Relaxed surfaces of Ag2GeS3 (Cc)

Miller indices refer to the conventional cell with roughly a = 6.5 Å, b = 12.4 Å, c = 6.5 Å, beta = 94.3°. A slab's termination, or an adsorbate's site, needn't be the most stable one. Unless it was free, the lattice is the bulk crystal's, which may come from another functional.

A (110) slab (16 Ag, 8 Ge and 24 S atoms), relaxed in r2SCAN with the first 16 atoms held:
48
Lattice="7.017 0 0 0.4511 12.9373 0 0 0 25.9143" pbc="T T F"
Ag 1.901 0.668 11.361
Ag 2.127 7.137 11.361
S 6.291 0.729 11.49
Ag 0.242 4.811 11.491
S 6.516 7.198 11.49
Ag 0.468 11.279 11.491
S 4.895 4.016 12.279
S 5.121 10.485 12.279
Ag 4.342 1.674 12.957
Ag 4.568 8.143 12.957
S 2.626 0.138 13.756
S 2.851 6.607 13.756
Ag 3.291 4.103 14.363
Ag 3.516 10.571 14.363
S 0.873 3.183 14.486
S 1.098 9.652 14.486
S 6.9 6.447 7.836
S 6.743 0.003 7.864
S 4.931 2.833 8.724
Ag 0.147 4.111 8.745
Ag 1.569 7.999 8.686
S 5.116 9.29 8.703
Ag 7.335 10.651 8.694
Ge 5.487 0.705 9.44
S 3.622 6.091 9.453
Ge 5.637 7.19 9.479
S 3.837 12.604 9.466
Ge 4.12 10.55 10.333
Ge 3.839 3.975 10.354
S 2.053 9.69 10.448
S 1.786 3.183 10.466
S 6.641 6.409 15.008
S 6.881 12.808 15.072
Ge 1.326 1.054 15.264
Ge 1.583 7.598 15.277
Ag 4.612 1.184 15.968
Ge 6.817 4.44 16.138
Ag 4.791 7.482 16.159
S 5.038 10.014 16.274
Ge 7.089 10.815 16.257
S 4.771 3.636 16.407
S 2.433 0.743 17.155
Ag 3.091 5.228 17.196
S 2.52 7.679 17.228
Ag 3.14 10.915 17.43
Ag 1.687 2.73 18.117
S 0.642 4.81 18.121
S 0.867 10.84 18.217

A (010) slab (8 Ag, 4 Ge and 12 S atoms), relaxed in r2SCAN:
24
Lattice="6.4726 0 0 -0.489 6.4958 0 0 0 25.2211" pbc="T T F"
S 0.772 2.353 6.976
S 2.986 5.387 7.047
Ge 2.431 3.415 7.71
Ag 5.006 5.626 8.307
S 3.798 2.547 9.184
Ag -0.073 3.048 9.198
Ag 3.017 0.169 9.361
S 0.323 5.567 9.888
Ag 2.309 2.493 11.143
S -0.125 2.122 11.659
S 3.756 5.559 11.73
Ge 5.868 6.434 11.702
S 0.52 5.559 13.491
Ge 2.632 6.434 13.519
S 3.112 2.122 13.562
Ag 5.546 2.493 14.078
S 3.559 5.567 15.333
Ag 6.253 0.169 15.861
S 0.562 2.547 16.037
Ag 3.164 3.048 16.023
Ag 1.77 5.626 16.914
Ge 5.667 3.415 17.511
S 4.008 2.353 18.245
S -0.251 5.387 18.175

A (110) slab (8 Ag, 4 Ge and 12 S atoms), relaxed in r2SCAN with the first 10 atoms held:
24
Lattice="6.4726 0 0 -0.2445 7.0127 0 0 0 25.2363" pbc="T T F"
Ge 2.339 3.672 10.387
S 3.251 1.679 10.583
Ag 5.739 1.877 11.361
Ag 1.656 0.074 11.491
S 5.525 6.262 11.49
S 2.288 4.752 12.279
Ag 4.648 4.281 12.957
S 6.243 2.62 13.756
Ag 2.258 3.146 14.363
S 3.261 0.761 14.486
S -0.203 6.649 7.835
Ag 4.921 1.27 8.737
S 3.515 4.715 8.701
Ag 2.118 6.911 8.759
S 0.284 3.379 9.401
Ge 5.579 5.363 9.498
S -0.153 6.428 15.082
Ge 5.305 1.298 15.319
Ag 5.281 4.557 16.26
S 2.699 4.672 16.324
Ge 1.858 6.718 16.253
S 5.245 2.268 17.237
Ag 1.246 2.898 17.206
S 2.077 0.696 18.093

A (021) slab (12 Ag, 6 Ge and 18 S atoms), relaxed in r2SCAN with the first 14 atoms held:
36
Lattice="6.5142 0 0 -2.7712 8.9604 0 0 0 27.789" pbc="T T F"
Ag -0.896 5.847 11.635
Ag 2.118 1.407 11.677
S 2.191 8.514 12.381
Ag -0.485 1.726 13.302
S 1.948 5.073 13.46
S -1.343 6.926 13.975
Ge 2.996 7.064 13.955
S 1.937 1.543 14.104
Ge 2.753 3.446 14.85
S 4.928 3.42 14.987
Ag -0.242 8.546 15.732
S 2.18 7.737 15.884
Ag 5.133 1.197 16.112
Ag -1.139 5.718 16.154
S -0.735 4.016 7.696
Ag 3.717 4.877 8.53
Ag -0.27 6.17 8.88
S 5.191 0.805 9.02
Ge -0.205 2.753 9.44
S 1.984 2.534 9.484
S 2.16 6.277 9.684
Ge 3.193 8.132 10.288
S -1.132 8.018 10.432
Ag 3.011 4.168 11.243
S -1.015 3.434 11.429
S 1.736 3.806 16.912
Ag 2.744 6.057 17.623
S 1.328 0.429 17.923
Ge 2.544 2.34 18.497
Ge -0.249 7.596 18.491
S 4.611 1.794 18.573
S -1.482 5.796 18.629
Ag -0.491 3.624 19.336
S 1.564 7.614 19.64
Ag 1.651 5.3 20.139
S 1.677 2.946 20.429

A (11-1) slab (12 Ag, 6 Ge and 18 S atoms), relaxed in r2SCAN with the first 12 atoms held:
36
Lattice="7.017 0 0 -2.7982 8.3767 0 0 0 26.7253" pbc="T T F"
S 4.124 2.242 11.646
Ag -1.9 6.397 11.687
Ag -0.266 2.287 11.782
S 2.699 5.644 12.229
Ge 3.186 3.581 13.087
Ag 4.867 0.508 13.286
S -0.295 7.766 13.26
S 1.161 2.819 13.876
Ag -0.848 5.599 14.377
Ge 1.422 0.68 14.644
S 4.452 3.934 14.852
S 3.617 8.31 15.08
S 4.446 6.997 7.199
S 5.409 1.808 7.652
Ag 0.355 3.086 8.115
Ag -0.453 7.477 8.222
Ge 6.232 0.031 8.572
S 2.536 4.088 8.705
Ag 5.026 5.068 8.765
S 1.496 7.551 9.595
Ag 2.273 1.855 9.92
Ge 1.613 5.385 10.221
S 0.462 0.269 10.425
S -0.42 4.638 10.674
Ag 4.913 1.717 16.05
S 0.999 5.847 16.19
Ag 3.62 5.946 16.176
S 2.477 0.951 16.667
Ge 0.147 7.283 17.615
S -0.594 3.074 18.027
Ag 1.799 4.456 18.069
S -2.011 6.611 18.279
Ge 4.884 4.436 18.659
Ag 5.228 1.13 18.84
S 1.241 7.547 19.439
S 3.284 3.686 19.799
